Relaxed surfaces of MnPd3 (Pm-3m)

Miller indices refer to the conventional cell with roughly a = 3.9 Å. A slab's termination, or an adsorbate's site, needn't be the most stable one. Unless it was free, the lattice is the bulk crystal's, which may come from another functional.

A (111) slab (20 Mn and 60 Pd atoms), relaxed in r2SCAN:
80
Lattice="5.5127 0 0 0 19.1208 0 0 0 23.2991" pbc="T T F"
Pd 0 1.592 7.143
Pd 1.385 3.999 7.142
Pd 4.128 3.999 7.142
Pd 0 11.152 7.143
Pd 1.385 13.559 7.142
Pd 4.128 13.559 7.142
Mn 2.756 1.604 7.218
Mn 0 6.392 7.222
Pd 2.756 6.381 7.152
Pd 1.369 8.781 7.151
Pd 4.144 8.781 7.151
Mn 2.756 11.164 7.218
Pd 2.756 15.941 7.152
Mn 0 15.953 7.222
Pd 1.369 18.342 7.151
Pd 4.144 18.342 7.151
Mn 0 0.018 9.373
Pd 2.756 0.008 9.404
Pd 1.373 2.407 9.4
Pd 4.14 2.407 9.4
Pd 0 4.792 9.407
Mn 2.756 4.787 9.363
Pd 1.38 7.187 9.41
Pd 4.133 7.187 9.41
Mn 0 9.578 9.373
Pd 2.756 9.569 9.404
Pd 1.373 11.967 9.4
Pd 4.14 11.967 9.4
Mn 2.756 14.348 9.363
Pd 0 14.352 9.407
Pd 1.38 16.747 9.41
Pd 4.133 16.747 9.41
Pd 1.378 0.813 11.65
Pd 4.135 0.813 11.65
Mn 0 3.199 11.649
Pd 2.756 3.203 11.647
Pd 1.378 5.593 11.65
Pd 4.135 5.593 11.65
Pd 1.378 10.373 11.65
Pd 4.135 10.373 11.65
Mn 0 12.759 11.649
Pd 2.756 12.763 11.647
Pd 1.378 15.153 11.65
Pd 4.135 15.153 11.65
Pd 0 7.983 11.652
Mn 2.756 7.988 11.65
Pd 0 17.544 11.652
Mn 2.756 17.548 11.65
Pd 0 1.617 13.895
Mn 2.756 1.608 13.926
Pd 1.377 3.999 13.889
Pd 4.136 3.999 13.889
Mn 0 6.399 13.936
Pd 2.756 6.394 13.893
Pd 1.384 8.78 13.899
Pd 4.129 8.78 13.899
Pd 0 11.178 13.895
Mn 2.756 11.168 13.926
Pd 1.377 13.56 13.889
Pd 4.136 13.56 13.889
Mn 0 15.959 13.936
Pd 2.756 15.955 13.893
Pd 1.384 18.34 13.899
Pd 4.129 18.34 13.899
Mn 0 0.022 16.081
Pd 1.388 2.405 16.148
Pd 4.125 2.405 16.148
Pd 0 4.806 16.147
Mn 2.756 4.794 16.077
Mn 0 9.582 16.081
Pd 1.388 11.965 16.148
Pd 4.125 11.965 16.148
Pd 0 14.366 16.147
Mn 2.756 14.354 16.077
Pd 2.756 0.034 16.156
Pd 1.372 7.187 16.158
Pd 4.141 7.187 16.158
Pd 2.756 9.594 16.156
Pd 1.372 16.747 16.158
Pd 4.141 16.747 16.158

A (100) slab (4 Mn and 12 Pd atoms, net moment 0.5 μB), relaxed in r2SCAN with the first 8 atoms held:
16
Lattice="3.8981 0 0 0 3.8981 0 0 0 27.9528" pbc="T T F"
Pd 1.949 0 11.045
Pd 0 1.949 11.045
Mn 0 0 12.989
Pd 1.949 1.949 13.002
Pd 1.949 0 14.951
Pd 0 1.949 14.951
Mn 0 0 16.913
Pd 1.949 1.949 16.9
Pd 1.949 0 7.192
Pd 0 1.949 7.192
Mn 0 0 9.069
Pd 1.949 1.949 9.105
Pd 1.949 0 18.871
Pd 0 1.949 18.871
Mn 0 0 20.736
Pd 1.949 1.949 20.847

A (221) slab (16 Mn and 48 Pd atoms, net moment 0.4 μB), relaxed in r2SCAN:
64
Lattice="5.5127 0 0 0 16.5661 0 0 0 24.6771" pbc="T T F"
Pd 1.4 8.686 7.247
Pd 4.113 8.686 7.247
Pd 0 6.415 7.863
Mn 2.756 6.485 7.909
Mn 0 14.66 7.924
Pd 2.756 14.678 7.864
Pd 1.388 12.392 8.406
Pd 4.125 12.392 8.406
Pd 1.374 4.162 8.466
Pd 4.139 4.162 8.466
Mn 0 1.877 9.126
Pd 2.756 1.861 9.065
Pd 0 10.142 9.077
Mn 2.756 10.095 9.082
Pd 1.37 16.168 9.643
Pd 4.142 16.168 9.643
Pd 1.373 7.841 9.814
Pd 4.14 7.841 9.814
Mn 2.756 13.787 10.331
Mn 0 5.518 10.402
Pd 0 13.806 10.375
Pd 2.756 5.531 10.451
Pd 1.381 3.234 11.05
Pd 4.131 3.234 11.05
Pd 1.378 11.494 11.026
Pd 4.135 11.494 11.026
Mn 2.756 0.939 11.632
Pd 0 0.924 11.659
Mn 0 9.235 11.706
Pd 2.756 9.212 11.737
Pd 1.378 15.198 12.286
Pd 4.134 15.198 12.286
Pd 1.378 6.914 12.391
Pd 4.134 6.914 12.391
Pd 2.756 12.899 12.94
Pd 0 4.621 13.018
Mn 2.756 4.606 13.045
Mn 0 12.877 12.971
Pd 1.381 2.312 13.627
Pd 4.131 2.312 13.627
Pd 1.378 10.618 13.651
Pd 4.135 10.618 13.651
Pd 2.756 0.014 14.226
Mn 0 0.028 14.275
Pd 0 8.305 14.302
Mn 2.756 8.324 14.347
Pd 1.373 14.271 14.863
Pd 4.14 14.271 14.863
Pd 1.37 5.944 15.034
Pd 4.142 5.944 15.034
Mn 0 3.668 15.551
Pd 2.756 3.684 15.613
Pd 0 11.97 15.6
Mn 2.756 12.017 15.596
Pd 1.374 1.383 16.211
Pd 4.139 1.383 16.211
Pd 1.388 9.72 16.271
Pd 4.125 9.72 16.271
Pd 2.756 7.433 16.813
Mn 0 7.451 16.753
Mn 2.756 15.626 16.768
Pd 0 15.697 16.814
Pd 1.4 13.425 17.43
Pd 4.113 13.425 17.43

A (110) slab (16 Mn and 48 Pd atoms), relaxed in r2SCAN with the first 32 atoms held:
64
Lattice="5.5127 0 0 0 15.622 0 0 0 23.9272" pbc="T T F"
Pd 1.378 1.953 9.896
Pd 4.135 1.953 9.896
Pd 1.378 5.858 9.896
Pd 4.135 5.858 9.896
Pd 1.378 9.764 9.896
Pd 4.135 9.764 9.896
Pd 1.378 13.669 9.896
Pd 4.135 13.669 9.896
Pd 2.756 0.004 11.275
Mn 0 3.915 11.275
Pd 2.756 3.902 11.275
Mn 0 7.801 11.275
Pd 2.756 7.815 11.275
Mn 0 11.726 11.275
Pd 2.756 11.713 11.275
Mn 0 15.612 11.275
Pd 1.378 1.953 12.653
Pd 4.135 1.953 12.653
Pd 1.378 5.858 12.653
Pd 4.135 5.858 12.653
Pd 1.378 9.764 12.653
Pd 4.135 9.764 12.653
Pd 1.378 13.669 12.653
Pd 4.135 13.669 12.653
Pd 0 0.004 14.031
Pd 0 3.902 14.031
Mn 2.756 3.915 14.031
Pd 0 7.815 14.031
Mn 2.756 7.801 14.031
Pd 0 11.713 14.031
Mn 2.756 11.726 14.031
Mn 2.756 15.612 14.031
Pd 1.401 1.953 7.204
Pd 4.112 1.953 7.204
Pd 1.402 5.858 7.207
Pd 4.11 5.858 7.207
Pd 1.401 9.764 7.204
Pd 4.112 9.764 7.204
Pd 1.402 13.669 7.207
Pd 4.11 13.669 7.207
Pd 0 0.001 8.519
Mn 2.756 0.003 8.472
Pd 0 3.904 8.519
Mn 2.756 3.902 8.472
Pd 0 7.812 8.519
Mn 2.756 7.814 8.472
Pd 0 11.715 8.519
Mn 2.756 11.713 8.472
Pd 1.376 1.953 15.47
Pd 4.137 1.953 15.47
Pd 1.375 5.858 15.476
Pd 4.137 5.858 15.476
Pd 1.376 9.764 15.47
Pd 4.137 9.764 15.47
Pd 1.375 13.669 15.476
Pd 4.137 13.669 15.476
Pd 2.756 0.001 16.71
Mn 0 3.907 16.651
Pd 2.756 3.904 16.71
Mn 0 7.809 16.651
Pd 2.756 7.812 16.71
Mn 0 11.718 16.651
Pd 2.756 11.715 16.71
Mn 0 15.62 16.651
